Relaxed surfaces of MnThO3 (Pnma)

Miller indices refer to the conventional cell with roughly a = 6.0 Å, b = 8.2 Å, c = 5.6 Å. A slab's termination, or an adsorbate's site, needn't be the most stable one. Unless it was free, the lattice is the bulk crystal's, which may come from another functional.

A (100) slab (8 Mn, 24 O and 8 Th atoms), relaxed in r2SCAN+U:
40
Lattice="5.5368 0 0 0 8.0049 0 0 0 26.789" pbc="T T F"
O 0.773 0.151 8.112
O 0.772 3.851 8.111
O 3.479 2.002 8.615
Th 0.07 6.004 8.676
Mn 2.696 0.15 8.992
Mn 2.697 3.853 8.994
Th 0.045 2.003 9.235
O 2.222 6.004 9.191
O 4.465 4.588 10.068
O 4.465 7.417 10.069
O 1.807 3.488 10.849
O 1.811 0.51 10.851
O 4.803 2.001 11.485
Th 2.954 6.006 11.478
Mn 0.031 0.036 11.894
Mn 0.03 3.968 11.894
O 0.768 6.004 12.189
Th 2.687 2.002 12.365
O 3.847 4.553 13.037
O 3.847 7.456 13.038
O 1.079 0.55 13.752
O 1.079 3.453 13.751
Th 5.455 6.004 14.424
O 3.536 2.002 14.6
Mn 2.799 4.039 14.895
Mn 2.798 7.97 14.895
Th 0.185 2.004 15.311
O 2.034 6.003 15.304
O 4.579 4.512 15.938
O 4.575 7.491 15.94
O 1.697 0.586 16.721
O 1.697 3.415 16.72
O 4.99 2.002 17.598
Th 2.814 6.005 17.554
Mn 5.465 4.153 17.797
Mn 5.465 7.856 17.795
Th 2.838 2.002 18.113
O 0.71 6.004 18.174
O 3.541 4.153 18.677
O 3.541 7.854 18.678

A (121) slab (16 Mn, 48 O and 16 Th atoms), relaxed in r2SCAN+U with the first 30 atoms held:
80
Lattice="8.1421 0 0 -0.6116 11.4016 0 0 0 26.5797" pbc="T T F"
Th 0.372 1.521 11.591
Th 4.275 1.393 11.717
O 0.186 9.033 11.847
Mn 2.494 4.094 11.865
Mn 6.565 4.094 11.865
Mn 2.188 9.795 11.865
Mn 6.259 9.795 11.865
O 4.19 10.556 11.882
Th 0.713 6.795 12.012
Th 4.617 6.666 12.139
O 4.563 4.101 12.627
O 6.82 6.071 12.726
O 2.116 2.26 12.905
O 2.873 7.97 12.896
O 7.653 0.022 13.069
O 1.713 5.275 13.51
O 7.249 3.037 13.675
O 5.881 8.729 13.684
O 1.934 10.628 13.854
O 4.802 1.197 13.953
Th 4.137 10.032 14.441
Th -0.101 9.904 14.568
Mn 2.8 1.203 14.715
Mn 6.871 1.203 14.715
O 4.563 6.142 14.697
Mn 2.494 6.904 14.715
Mn 6.565 6.904 14.715
O 0.425 7.666 14.732
Th 5.09 3.904 14.862
Th 0.851 3.776 14.989
O 1.221 11.026 7.974
O 6.212 3.454 8.108
O 2.028 4.921 8.179
O 6.383 9.015 8.249
O 4.326 6.667 8.37
Th 4.259 4.48 8.807
Mn 2.474 1.213 8.96
Mn 6.493 1.561 9.013
Th 0.04 4.361 8.975
Mn 2.355 6.914 9.017
Mn 6.217 7.127 9.104
O 4.668 0.592 9.197
Th 0.221 9.729 9.237
O 0.441 2.138 9.259
Th 4.518 9.826 9.263
O 0.195 6.869 9.607
O 2.463 8.875 9.734
O 3.26 2.881 10.141
O 6.643 11.015 10.115
O 5.893 5.291 10.191
O 5.41 8.243 10.718
O 2.137 0.191 10.839
O 2.851 5.928 10.851
O 6.292 2.192 11.028
O 0.445 4.201 11.171
O 0.778 1.096 15.409
O 3.073 3.105 15.551
O 7.228 5.107 15.741
O 5.903 10.771 15.729
O 3.344 8.455 15.861
O 3.472 0.006 16.388
O 6.105 2.416 16.438
O 2.11 5.684 16.464
O 6.291 7.824 16.846
O 0.417 9.829 16.972
O 0.782 3.159 17.321
Th 4.236 6.873 17.316
Th 0.391 6.97 17.343
O 4.697 4.705 17.383
Mn 2.537 9.572 17.475
Th 1.184 0.936 17.604
Mn 2.873 3.736 17.567
Mn 6.891 4.084 17.62
Mn 6.398 9.784 17.562
Th 5.107 0.817 17.773
O 4.428 10.032 18.209
O 2.37 7.683 18.33
O 7.337 0.376 18.401
O 3.154 1.843 18.472
O 7.533 5.672 18.606

A (110) slab (12 Mn, 36 O and 12 Th atoms), relaxed in r2SCAN+U:
60
Lattice="5.5368 0 0 0 9.9857 0 0 0 30.6838" pbc="T T F"
Th 0.053 1.812 8.189
O 2.174 2.181 8.425
O 4.788 3.817 8.448
O 0.734 9.771 8.804
Mn 2.66 0.258 9.506
Mn 5.52 5.355 9.461
O 4.453 1.462 10.014
O 3.499 8.588 10.224
Th 2.966 3.385 10.325
O 0.779 6.795 10.597
O 3.864 5.439 10.705
O 0.804 3.904 10.82
Th 0.017 8.933 10.873
O 1.815 1.143 11.209
Mn 2.727 7.061 11.43
Mn 0.067 2.125 11.912
O 3.828 3.162 12.402
O 4.802 0.296 12.632
Th 5.41 5.29 12.61
O 4.485 7.383 12.885
O 1.772 8.679 12.894
O 2.024 5.72 13.152
Th 2.687 0.765 13.357
O 1.053 2.736 13.663
Mn 0.027 8.905 14.086
Mn 2.754 3.91 14.179
O 4.449 5.105 14.688
Th 2.9 7.101 14.822
O 3.534 2.108 15.106
O 3.767 9.206 15.241
O 0.999 0.419 15.403
O 0.766 7.516 15.538
Th 0.131 2.524 15.823
O 1.681 4.519 15.957
Mn 5.523 5.714 16.465
Mn 2.795 0.719 16.557
O 3.822 6.89 16.981
Th 5.456 8.86 17.288
O 4.792 3.904 17.492
O 4.54 0.945 17.749
O 1.716 2.241 17.759
Th 2.641 4.333 18.035
O 2.034 9.328 18.011
O 1.061 6.461 18.242
Mn 2.836 7.499 18.732
Mn 5.496 2.563 19.214
O 4.584 8.481 19.435
Th 2.786 0.69 19.771
O 3.574 5.719 19.824
O 1.096 4.185 19.94
O 3.547 2.828 20.046
Th 0.199 6.239 20.32
O 0.731 1.036 20.419
O 1.686 8.162 20.631
Mn 5.429 9.365 21.138
Mn 2.753 4.269 21.183
O 3.504 9.839 21.84
O 2.022 5.807 22.196
O 4.943 7.443 22.219
Th 2.822 7.812 22.456

A (120) slab (16 Mn, 48 O and 16 Th atoms), relaxed in r2SCAN+U:
80
Lattice="5.5368 0 0 0 14.3744 0 0 0 28.4376" pbc="T T F"
O 4.616 0.792 8.059
O 3.626 5.904 8.272
O 4.218 11.317 8.301
Th 5.48 13.15 8.313
O 1.296 8.404 8.357
Mn 5.475 2.525 8.513
Mn 5.432 9.795 8.552
O 2.073 13.594 8.624
Th 0.032 6.394 8.798
O 0.805 4.233 9.094
O 3.867 3.008 9.721
Mn 2.763 4.776 9.734
O 4.633 8.323 9.843
O 1.081 10.985 9.836
Mn 2.875 12.066 9.909
Th 2.936 0.928 9.953
O 0.792 1.629 10.276
Th 2.5 8.84 10.252
O 4.582 13.385 10.318
O 1.669 6.783 10.681
O 4.515 5.618 11.077
O 3.584 10.72 11.399
Th 5.433 3.522 11.499
O 1.785 13.405 11.558
Mn 5.471 7.496 11.729
Mn 0.053 0.299 11.844
O 2.038 4.115 11.866
O 3.749 1.328 12.038
Th 0.148 11.44 11.964
O 1.038 9.324 12.226
O 3.749 8.075 12.743
Th 2.874 5.956 13
O 4.809 13.177 13.23
O 1.015 1.496 13.287
Mn 2.819 9.944 13.314
Mn 2.748 2.733 13.419
O 4.45 4.001 13.523
O 0.742 6.611 13.513
Th 2.68 13.895 13.626
O 1.783 11.772 13.969
O 4.55 10.523 14.447
Th 5.45 8.401 14.787
O 3.512 1.309 14.9
O 1.681 3.919 14.89
Mn 5.516 5.188 14.994
O 3.783 6.425 15.125
Mn 0.051 12.353 15.101
O 2.041 9.118 15.185
Th 0.107 1.965 15.412
O 0.985 14.221 15.666
O 3.808 12.971 16.191
O 0.982 6.593 16.375
Th 2.916 10.857 16.45
O 4.806 3.805 16.548
Mn 2.823 7.622 16.57
Mn 2.704 0.424 16.684
Th 2.665 4.399 16.913
O 4.555 8.889 16.855
O 0.816 11.577 17.016
O 1.748 2.302 17.337
O 4.439 1.135 17.734
O 3.561 6.291 18.136
O 1.814 8.91 18.095
Th 5.268 13.454 18.167
Th 0.168 6.993 18.46
Mn 0.106 10.229 18.503
O 3.848 11.308 18.581
O 1.865 13.972 18.571
Mn 5.531 3.145 18.68
O 1.099 4.913 18.692
O 3.573 3.688 19.32
Th 2.799 1.528 19.615
O 4.841 8.701 19.789
Mn 2.708 5.398 19.9
Mn 2.662 12.501 19.864
O 0.857 2.016 20.142
Th 2.712 9.148 20.1
O 1.446 10.98 20.112
O 4.063 13.892 20.059
O 1.848 7.131 20.353
